Relaxed surfaces of Ba2SrSb2 (P21/c)

Miller indices refer to the conventional cell with roughly a = 11.2 Å, b = 9.0 Å, c = 8.9 Å, beta = 94.9°. A slab's termination, or an adsorbate's site, needn't be the most stable one. Unless it was free, the lattice is the bulk crystal's, which may come from another functional.

A (100) slab (8 Ba, 8 Sb and 4 Sr atoms), relaxed in r2SCAN+rVV10 with the first 12 atoms held:
20
Lattice="8.8073 0 0 0 8.9688 0 0 0 25.1633" pbc="T T F"
Ba 0.445 6.271 10.517
Ba 4.848 7.182 10.517
Sb 2.385 0.568 11.159
Sr 7.939 0.98 11.24
Sr 3.536 3.504 11.24
Sb 6.789 3.916 11.159
Sr 6.227 5.465 13.923
Sr 1.823 7.989 13.923
Sb 2.973 5.053 14.004
Sb 7.377 8.401 14.004
Ba 4.914 1.786 14.646
Ba 0.51 2.698 14.646
Ba 1.523 1.366 8.002
Ba 5.927 3.119 8.002
Sb 2.797 4.684 8.409
Sb 7.201 8.769 8.409
Sb 2.561 0.2 16.754
Sb 6.965 4.285 16.754
Ba 3.836 5.85 17.162
Ba 8.239 7.603 17.162

A (011) slab (16 Ba, 16 Sb and 8 Sr atoms), relaxed in r2SCAN+rVV10 with the first 18 atoms held:
40
Lattice="11.0812 0 0 -0.7588 12.5472 0 0 0 26.1466" pbc="T T F"
Sb 3.58 7.923 10.811
Ba 9.878 4.655 11.235
Sb 9.13 8.258 11.176
Ba 0.065 11.214 11.527
Sb 3.959 0.837 11.606
Ba 3.107 4.198 11.674
Sr 6.381 6.591 11.664
Sb 9.51 1.195 11.948
Ba 6.836 10.766 11.974
Sb 0.813 4.941 14.198
Ba 2.728 7.918 14.172
Ba 7.215 1.938 14.473
Sb 6.363 5.299 14.541
Sr 3.182 12.092 14.483
Ba 9.499 7.469 14.619
Ba 0.444 1.482 14.912
Sb 0.433 10.425 14.971
Sb 5.984 10.76 15.336
Ba 8.384 9.554 8.023
Ba 3.435 1.531 8.105
Sb 0.479 11.181 8.063
Sr 4.169 5.949 8.202
Sb 6.237 12.009 8.2
Ba 10.05 1.406 8.371
Sb 1.358 4.241 8.639
Sb 6.871 4.641 9.06
Ba 0.658 7.693 9.086
Sr 3.553 10.761 9.391
Sr 6.727 1.801 10.376
Sr 3.595 4.335 15.771
Sr 6.011 7.922 16.755
Sb 3.451 1.495 17.087
Ba 8.906 10.99 17.061
Sb 8.964 1.895 17.508
Ba 0.272 4.73 17.776
Sr 6.153 0.188 17.944
Sb 3.326 6.674 17.947
Ba 6.888 4.605 18.042
Sb 9.085 7.503 18.084
Ba 1.18 9.13 18.124

A (010) slab (16 Ba, 16 Sb and 8 Sr atoms), relaxed in r2SCAN+rVV10:
40
Lattice="8.8073 0 0 0.9548 11.04 0 0 0 33.3825" pbc="T T F"
Ba 5.113 7.25 8.478
Ba 7.906 1.102 8.698
Sr 1.552 4.074 8.73
Sb 7.08 4.376 8.953
Sb 7.189 9.56 9.603
Sb 2.072 1.396 10.486
Sb 2.642 6.373 10.605
Sr 8.226 6.831 10.759
Ba 4.814 3.477 11.499
Ba 0.979 10.124 12.27
Ba 5.427 10.357 12.37
Ba 0.617 3.636 12.737
Sr 3.813 6.903 13.476
Sb 6.827 1.46 13.808
Sb 7.083 6.979 13.773
Sb 3.076 4.213 15.103
Sb 3.078 9.671 15.055
Sr 6.327 4.236 15.327
Ba 9.443 7.507 16.245
Ba 4.349 0.897 16.546
Ba 8.752 0.897 16.837
Ba 5.039 7.507 17.138
Sr 1.924 4.236 18.055
Sb 7.48 4.213 18.28
Sb 7.482 9.671 18.328
Sb 2.423 1.46 19.575
Sb 2.68 6.979 19.61
Sr 8.217 6.903 19.906
Ba 5.02 3.636 20.646
Ba 1.024 10.357 21.013
Ba 5.382 10.124 21.113
Ba 0.41 3.477 21.884
Sr 3.823 6.831 22.624
Sb 7.045 6.373 22.777
Sb 6.475 1.396 22.896
Sb 2.785 9.56 23.78
Sb 2.677 4.376 24.43
Ba 3.503 1.102 24.685
Sr 5.956 4.074 24.653
Ba 0.71 7.25 24.905

A (110) slab (16 Ba, 16 Sb and 8 Sr atoms), relaxed in r2SCAN+rVV10 with the first 14 atoms held:
40
Lattice="8.8073 0 0 0.9548 14.224 0 0 0 29.1043" pbc="T T F"
Ba 0.133 0.651 12.438
Sb 6.804 3.542 12.495
Ba 4.537 0.875 12.713
Sb 2.385 11.402 13.332
Sr 7.939 11.599 13.702
Sr 1.823 8.281 13.872
Sb 7.377 8.477 14.243
Ba 4.271 4.78 14.861
Sb 2.003 2.113 15.08
Ba 8.674 5.004 15.137
Sr 3.536 13.19 15.661
Sb 6.789 13.513 15.93
Ba 4.914 9.464 16.476
Sb 2.4 7.067 16.833
Sr 4.245 7.931 8.169
Ba 5.206 13.418 8.23
Sb 3.071 10.872 8.269
Ba 1.131 13.527 8.514
Sb 7.177 6.824 8.813
Sb 2.376 1.604 9.726
Ba 4.893 4.077 9.719
Ba 9.284 9.449 10.192
Ba 0.576 4.583 10.318
Sb 7.413 12.708 10.629
Sb 3.042 6.878 11.126
Ba 4.775 10.347 11.335
Sr 6.255 6.71 11.905
Ba 9.212 10.336 17.43
Ba 8.291 1.144 17.535
Sb 6.368 4.215 17.67
Ba 3.988 1.639 18.291
Sb 2.807 12.574 18.658
Ba 8.804 6.241 19.045
Sb 6.662 8.857 19.282
Ba 4.273 6.205 19.459
Sr 5.9 12.014 19.52
Sb 1.61 3.376 20.255
Sb 6.556 0.295 20.585
Sr 7.219 3.261 20.842
Sr 0.928 0.201 21.13

A (11-1) slab (16 Ba, 16 Sb and 8 Sr atoms), relaxed in r2SCAN+rVV10 with the first 16 atoms held:
40
Lattice="12.5701 0 0 -5.5019 12.3804 0 0 0 26.6023" pbc="T T F"
Ba 2.237 7.475 11.271
Sr 6.376 6.71 11.361
Sb 8.361 0.622 11.499
Ba 4.719 0.136 11.716
Sb 4.877 3.936 12.002
Ba 5.688 10.935 12.306
Sb -0.597 4.296 12.712
Ba 8.568 3.772 13.099
Ba -1.499 8.608 13.504
Sb 7.665 8.084 13.89
Ba 1.38 1.445 14.296
Sb 2.191 8.445 14.6
Ba 2.349 12.245 14.886
Sb -1.293 11.759 15.103
Sr 0.692 5.671 15.241
Ba 4.832 4.905 15.331
Ba 4.82 6.21 7.743
Sb 1.654 5.476 8.327
Ba 2.225 10.687 8.928
Sb 8.314 5.52 9
Sb 5.012 9.024 9.526
Ba -3.974 9.543 9.463
Sr 6.781 2.89 9.675
Sr -1.158 6.22 9.672
Ba 11.136 2.203 10
Sb -0.595 9.39 10.27
Sr 2.068 3.436 10.697
Sb 1.284 0.265 10.875
Sb 5.784 12.115 15.727
Sr 5 8.944 15.906
Sb 7.663 2.99 16.332
Ba -4.067 10.177 16.602
Sr 8.226 6.16 16.93
Sr 0.287 9.491 16.927
Ba 11.042 2.838 17.14
Sb 2.056 3.356 17.077
Sb -1.246 6.86 17.602
Ba 4.844 1.693 17.674
Sb 5.415 6.904 18.276
Ba 2.248 6.171 18.859

A (201) slab (24 Ba, 24 Sb and 12 Sr atoms), relaxed in r2SCAN+rVV10 with the first 28 atoms held:
60
Lattice="8.9688 0 0 0 21.6033 0 0 0 29.7974" pbc="T T F"
Sr 7.989 17.901 12.238
Ba 2.698 19.399 12.189
Sb 3.916 12.22 12.401
Sb 5.037 6.548 12.599
Sb 3.932 1.022 12.697
Sb 5.053 16.954 12.896
Ba 6.271 9.775 13.107
Sr 0.98 11.273 13.058
Ba 2.42 4.099 13.437
Ba 6.904 21.289 14.11
Ba 1.786 15.614 14.44
Sr 5.465 14.116 14.489
Sb 0.568 8.435 14.651
Sb 8.416 2.763 14.85
Sb 0.552 18.84 14.948
Sb 8.401 13.169 15.146
Sr 3.504 7.488 15.309
Ba 7.182 5.989 15.358
Ba 2.065 0.314 15.687
Ba 6.549 17.504 16.361
Sr 7.989 10.331 16.739
Ba 2.698 11.829 16.69
Sb 3.916 4.65 16.902
Sb 5.037 20.581 17.1
Sb 3.932 15.055 17.198
Sb 5.053 9.383 17.397
Ba 6.271 2.204 17.608
Sr 0.98 3.702 17.559
Sr 1.995 16.989 7.88
Sb 4.373 14.732 8.053
Sb 3.312 19.747 8.727
Ba 1.915 12.479 9.099
Ba 6.05 17.652 9.055
Sr 5.38 0.165 9.839
Ba 7.077 7.044 9.814
Ba 1.467 1.249 10.015
Ba 6.628 13.237 10.239
Sb 8.46 10.186 10.286
Sb 0.204 15.545 10.263
Sb 0.45 4.723 10.468
Sb 8.108 20.694 10.811
Sr 3.301 15.203 11.013
Ba 1.858 7.711 11.378
Ba 6.689 3.349 12.078
Ba 2.28 18.254 17.72
Ba 7.111 13.893 18.42
Sr 5.667 6.4 18.784
Sb 0.861 0.909 18.987
Sb 8.519 16.88 19.329
Sb 8.765 6.058 19.534
Sb 0.509 11.418 19.512
Ba 2.341 8.366 19.558
Ba 7.502 20.354 19.783
Ba 1.892 14.559 19.983
Sr 3.589 21.438 19.958
Ba 2.919 3.952 20.742
Ba 7.054 9.125 20.698
Sb 5.656 1.857 21.071
Sb 4.596 6.872 21.744
Sr 6.974 4.614 21.917

A (210) slab (24 Ba, 24 Sb and 12 Sr atoms), relaxed in r2SCAN+rVV10 with the first 24 atoms held:
60
Lattice="8.8073 0 0 0.9548 21.0628 0 0 0 29.2148" pbc="T T F"
Ba 4.537 1.621 11.889
Ba 4.848 17.73 11.913
Ba 4.271 6.017 12.625
Ba 4.914 10.971 12.601
Ba 8.674 6.319 12.811
Ba 9.317 11.747 13.079
Sb 2.003 3.572 13.713
Sb 2.4 8.826 13.73
Sb 2.385 19.399 13.694
Sb 2.973 14.089 13.766
Sr 6.227 14.482 13.913
Sr 7.939 19.707 13.979
Sr 1.823 16.632 15.236
Sr 2.581 0.794 15.302
Sb 5.834 1.187 15.449
Sb 6.407 6.45 15.484
Sb 6.804 11.705 15.502
Sb 7.377 16.94 15.521
Ba 8.297 3.529 16.136
Ba 8.94 8.957 16.404
Ba 3.894 4.306 16.614
Ba 4.537 9.259 16.59
Ba 4.271 13.655 17.326
Ba 4.914 18.609 17.302
Ba 4.69 3.395 8.099
Ba 5.183 19.459 8.199
Ba 1.001 19.788 8.413
Ba 0.673 4.021 8.602
Sb 2.347 1.114 8.977
Sb 3.1 6.131 9.016
Sr 6.116 7.146 9.128
Sb 2.921 17.262 9.094
Sr 8.081 11.881 9.243
Sb 2.385 11.655 9.745
Sr 3.783 14.315 10.251
Sr 1.778 8.742 10.403
Sb 6.808 4.117 10.593
Sb 7.377 19.875 10.739
Sb 6.94 14.371 10.873
Sb 7.399 9.176 11.051
Ba 9.322 16.667 11.532
Ba 0.107 1.364 11.881
Ba 8.701 13.912 17.334
Ba 9.247 19.672 17.683
Sb 1.408 6.1 18.164
Sb 1.867 0.905 18.341
Sb 2.385 16.464 18.476
Sb 1.999 11.159 18.622
Sr 7.029 6.534 18.812
Sr 5.025 0.961 18.964
Sb 6.422 3.621 19.469
Sr 0.726 3.395 19.972
Sr 2.691 8.131 20.087
Sb 6.841 19.077 20.121
Sb 5.708 9.145 20.199
Sb 6.461 14.162 20.238
Ba 8.135 11.255 20.613
Ba 8.761 16.551 20.802
Ba 4.579 16.88 21.016
Ba 4.117 11.882 21.116

A (111) slab (16 Ba, 16 Sb and 8 Sr atoms), relaxed in r2SCAN+rVV10 with the first 16 atoms held:
40
Lattice="12.5701 0 0 -5.7303 13.0536 0 0 0 26.4697" pbc="T T F"
Sr 1.977 3.862 11.362
Ba -4.35 12.94 11.402
Sb 1.266 6.992 11.579
Ba 4.672 7.593 11.831
Sb 8.362 6.567 12.253
Sb 4.877 3.133 12.364
Ba 8.568 2.108 12.786
Sb -0.597 2.709 13.038
Ba -0.711 9.814 13.215
Sr -1.308 5.839 13.255
Sb 1.957 11.979 13.921
Ba 5.388 11.131 14.27
Sr 6.376 5.106 14.417
Sb -3.54 11.566 14.576
Ba 4.832 0.772 14.903
Ba 2.237 5.575 15.028
Ba 11.225 0.086 8.067
Sb 1.327 2.081 8.687
Sr -0.014 8.176 9.013
Ba 4.729 1.19 9.207
Sb 8.373 1.794 9.196
Ba -1.416 3.841 9.783
Sb -1.262 10.945 9.886
Ba 8.488 9.053 9.979
Sr 6.925 4.502 10.186
Sb 5.609 10.709 10.433
Ba 2.248 11.518 10.619
Sb 4.811 7.864 15.21
Sr 0.582 1.16 15.488
Ba 8.431 8.258 15.661
Sb -0.632 7.429 15.988
Sb 8.27 3.723 16.468
Ba 1.9 9.813 16.793
Sr 8.691 0.554 16.878
Sb 2.578 2.935 17.219
Ba -1.061 4.273 17.31
Sb 5.803 12.268 17.523
Sb 0.138 12.621 18.101
Ba -3.267 12.53 18.178
Sr 5.62 2.802 18.327

A (21-2) slab (32 Ba, 32 Sb and 16 Sr atoms), relaxed in r2SCAN+rVV10 with the first 40 atoms held:
80
Lattice="13.5479 0 0 5.1048 19.3202 0 0 0 27.8061" pbc="T T F"
Sr 13.752 14.365 11.232
Sb 9.273 10.016 11.326
Sb 7.382 14.955 11.555
Sb 0.275 0.509 11.664
Ba 1.792 3.72 11.689
Ba 13.58 8.9 11.814
Ba 4.345 13.05 11.821
Sb 11.932 5.418 11.905
Sr 11.199 2.362 12.169
Ba 16.133 17.714 12.153
Sr 7.454 0.304 12.305
Ba 7.625 4.273 12.321
Sb 11.826 16.568 12.569
Ba 5.865 8.936 12.654
Ba 10.177 13.086 12.66
Sb 4.83 2.157 12.811
Ba 8.417 18.266 12.785
Sb 2.827 7.031 12.919
Sb 14.484 11.97 13.149
Sr 10.006 7.621 13.243
Sr 13.752 6.038 14.563
Sb 9.273 1.689 14.657
Sb 7.382 6.628 14.887
Sb 5.38 11.502 14.995
Ba 6.897 14.713 15.021
Ba 13.58 0.573 15.146
Ba 4.345 4.723 15.153
Sb 17.037 16.411 15.237
Ba 2.585 9.387 15.485
Sr 16.304 13.355 15.501
Sr 12.558 11.298 15.637
Ba 12.73 15.266 15.653
Sb 11.826 8.241 15.901
Ba 5.865 0.609 15.985
Ba 10.177 4.759 15.992
Ba 8.417 9.939 16.117
Sb 9.935 13.151 16.142
Sb 7.932 18.024 16.251
Sb 14.484 3.643 16.481
Sr 15.111 18.614 16.574
Ba 0.935 1.309 8.301
Ba 15.671 12.095 8.313
Sb 2.302 4.246 8.377
Ba 13.123 6.004 8.509
Sb 14.171 9.064 8.465
Ba 13.499 17.253 8.606
Sb 11.775 13.813 8.681
Sb 8.738 18.728 8.67
Sr 7.595 8.615 8.926
Sr 11.55 10.724 8.986
Sr 9.586 4.304 9.076
Ba 5.273 2.379 9.183
Ba 7.882 12.602 9.243
Sb 6.783 5.658 9.318
Ba 3.609 7.304 9.36
Sb 5.096 10.608 9.403
Ba 5.818 17.029 9.52
Sb 16.289 15.416 9.554
Sb 9.148 1.232 9.73
Sr 9.955 16.119 9.9
Sr 5.359 16.86 17.907
Sb 14.61 12.427 18.077
Ba 9.496 15.95 18.287
Sb 12.573 17.563 18.253
Sb 5.113 3.052 18.404
Ba 6.6 6.355 18.446
Sb 3.427 8.001 18.488
Ba 2.328 1.057 18.563
Ba 4.937 11.28 18.623
Sr 14.171 9.356 18.73
Sr 12.207 2.935 18.82
Sr 2.615 5.044 18.88
Sb 6.576 14.252 19.136
Sb 17.087 19.166 19.125
Ba 15.363 15.727 19.2
Sb 9.587 4.595 19.341
Ba 10.635 7.655 19.297
Sb 7.907 9.413 19.429
Ba 8.086 1.564 19.493
Ba 9.275 12.35 19.506

A (230) slab (32 Ba, 32 Sb and 16 Sr atoms), relaxed in r2SCAN+rVV10 with the first 22 atoms held:
80
Lattice="8.8073 0 0 2.8643 37.6656 0 0 0 26.7247" pbc="T T F"
Ba 1.465 14.031 11.442
Ba 10.207 19.363 12.617
Ba 1.088 9.954 12.93
Sr 1.823 3.208 13.121
Sb 2.385 6.375 13.166
Ba 5.491 10.123 13.242
Sb 3.928 15.717 13.206
Sb 4.31 25.154 13.177
Sr 5.445 31.389 13.158
Sb 4.868 34.589 13.168
Ba 6.823 27.576 13.269
Ba 5.803 19.798 13.419
Ba 7.135 37.25 13.446
Sb 7.377 3.333 13.522
Sb 7.759 12.785 13.52
Sr 7.181 15.985 13.53
Sb 8.317 22.219 13.51
Sb 8.699 31.656 13.481
Sr 7.939 6.5 13.567
Ba 11.539 37.42 13.758
Ba 2.42 28.01 14.071
Ba 11.162 33.342 15.246
Sr 4.262 3.87 7.435
Sb 7.23 2.861 7.933
Sb 3.097 6.78 8.081
Ba 7.884 37.347 8.143
Sb 5.436 35.181 8.423
Ba 5.24 9.247 8.506
Ba 1.138 9.278 8.847
Ba 0.683 0.231 8.958
Ba 0.521 4.984 9.714
Sb 3.088 2.407 10.2
Sr 4.947 17.788 10.183
Sr 3.414 26.965 10.281
Ba 3.135 33.656 10.371
Sb 3.356 11.27 10.491
Sb 7.977 16.691 10.529
Sb 4.093 20.812 10.695
Sb 9.046 26.41 10.844
Sr 9.397 29.772 10.84
Sb 3.798 29.962 10.841
Sr 6.278 1.997 10.864
Sb 7.391 8.222 10.862
Ba 5.829 13.784 10.904
Ba 7.391 33.975 10.942
Sb 9.743 36.483 10.931
Ba 4.784 5.642 10.967
Ba 6.453 23.55 11.045
Ba 1.95 23.408 11.372
Ba 1.951 23.929 15.335
Sb 2.918 10.865 15.731
Sb 3.486 20.789 15.718
Ba 6.276 23.997 15.66
Sb 2.354 1.619 15.75
Ba 5.024 3.831 15.849
Sr 3.504 7.6 15.824
Ba 5.241 13.376 15.865
Sb 8.786 17.336 15.867
Sr 3.175 17.566 15.895
Sb 8.617 26.415 15.924
Sb 4.756 30.038 15.925
Sb 9.189 36.23 16.09
Ba 6.854 33.534 16.195
Sr 9.134 20.387 16.348
Ba 9.5 13.647 16.383
Sb 6.685 7.28 16.492
Sr 7.967 29.599 16.522
Ba 0.382 4.55 17.095
Ba 8.748 0.307 17.765
Ba 9.124 9.362 17.761
Ba 4.142 0.095 18.175
Sb 7.208 12.131 18.234
Sb 9.424 31.862 18.159
Sb 4.46 34.935 18.365
Ba 4.801 9.842 18.509
Sr 3.787 31.581 18.576
Sb 6.555 2.741 18.686
Sb 2.549 6.855 18.769
Sr 10.097 34.698 19.004
Sr 5.476 5.649 19.326
